Relaxed structures from a DFT study of these cases:
- trimethylgallium adsorbed on amorphous SiO2 with 4.1 OH per nm²
- the reaction O-H* + GaMe3 → O-GaMe2* + CH4 (GaMe3 = trimethylgallium) on amorphous SiO2 with 4.1 OH per nm²

They can include metastable forms and reference structures, such as a clean host or a free molecule. Learned potentials proposed many of the starting structures, and made any amorphous part.

A slab (C2GaH17O60Si29), relaxed in r2SCAN+rVV10 with the first 34 atoms held:
109
Lattice="12.0481 0 0 -0.1842 12.0409 0 0 0 30" pbc="T T F"
H 6.495 8.504 6
H 1.397 2.37 6.221
H 5.891 4.253 6.189
H 11.44 11.547 6.236
O 0.269 11.59 6.618
O 0.771 2.226 6.933
O 8.161 3.645 7.092
H 10.634 4.226 7.212
Si 6.606 3.958 7.436
Si 6.571 8.685 7.449
Si 0.771 0.764 7.654
O 7.192 10.182 7.744
H 2.94 4.14 7.884
Si 9.444 3.98 8.027
O 5.941 2.668 8.148
O 7.549 7.546 8.092
O 5.076 8.57 8.086
O 2.237 0.405 8.21
O 6.488 5.182 8.481
O 9.145 0.083 8.704
O 11.695 0.874 8.784
O 9.067 5.368 8.81
O 3.884 10.753 8.875
O 9.703 2.679 8.951
Si 7.654 6.183 8.968
Si 7.948 10.878 9.001
Si 3.326 0.06 9.347
Si 10.2 1.178 9.301
Si 4.285 9.267 9.312
O 8.806 9.659 9.647
O 2.968 8.441 9.835
O 6.863 11.426 10.101
O 5.329 9.28 10.562
O 2.308 11.819 10.685
Si 3.013 4.295 9.332
O 3.002 5.891 9.474
O 4.471 1.166 9.662
Si 5.365 2.517 9.668
O 4.386 3.751 9.986
O 1.811 3.581 10.155
O 7.313 6.412 10.535
Si 2.843 7.024 10.583
O 6.534 2.633 10.799
O 10.367 1.099 10.899
Si 9.197 9.473 11.215
O 1.408 6.79 11.303
O 10.689 9.974 11.502
O 11.74 3.283 11.559
O 4.129 7.039 11.587
Si 1.308 3.309 11.674
O 8.997 7.956 11.704
Si 7.119 11.502 11.707
O 9.059 3.193 11.759
Si 10.463 2.366 11.911
Si 4.961 8.408 11.914
O 7.994 0.873 11.996
Si 7.628 2.441 11.984
Si 7.65 7.087 11.954
Si 2.008 0.277 12.141
O 8.179 10.361 12.103
O 1.95 1.909 12.223
O 0.335 11.77 12.361
O 6.409 8.003 12.486
O 1.715 4.567 12.644
Si 1.189 6.109 12.769
Si 11.45 10.546 12.807
O 5.889 11.382 12.757
O 3.997 9.273 12.871
O 7.919 6.061 13.173
O 2.759 11.618 13.271
O 10.719 1.819 13.401
O 11.73 6.121 13.378
O 0.268 9.296 13.351
O 7.156 2.757 13.498
O 1.986 7.156 13.738
O 10.398 11.189 13.883
Si 3.373 10.285 13.971
Si 1.186 8.436 14.383
Si 5.948 11.351 14.409
Si 10.329 0.661 14.457
Si 8.241 6.525 14.703
O 9.705 7.227 14.691
H 8.028 10.579 14.703
O 8.755 0.875 14.76
Si 7.455 1.874 14.855
Si 11.183 6.59 14.859
O 2.302 9.483 14.896
O 7.121 10.321 14.911
O 4.569 10.73 14.949
O 6.251 0.797 15.004
H 7.087 8.563 15.13
H 4.922 5.451 15.332
O 7.133 7.597 15.302
O 0.149 7.746 15.427
O 11.252 0.763 15.777
O 8.079 5.384 15.814
H 7.759 3.802 15.934
O 11.117 5.322 15.861
O 7.565 2.846 16.112
H 11.301 1.601 16.24
H 10.229 5.109 16.18
C 4.978 5.509 16.42
H 4.859 4.502 16.823
H 4.154 6.124 16.781
Ga 6.696 6.238 16.935
H 8.428 7.596 18.169
C 7.565 7.009 18.484
H 7.916 6.216 19.146
H 6.891 7.651 19.051
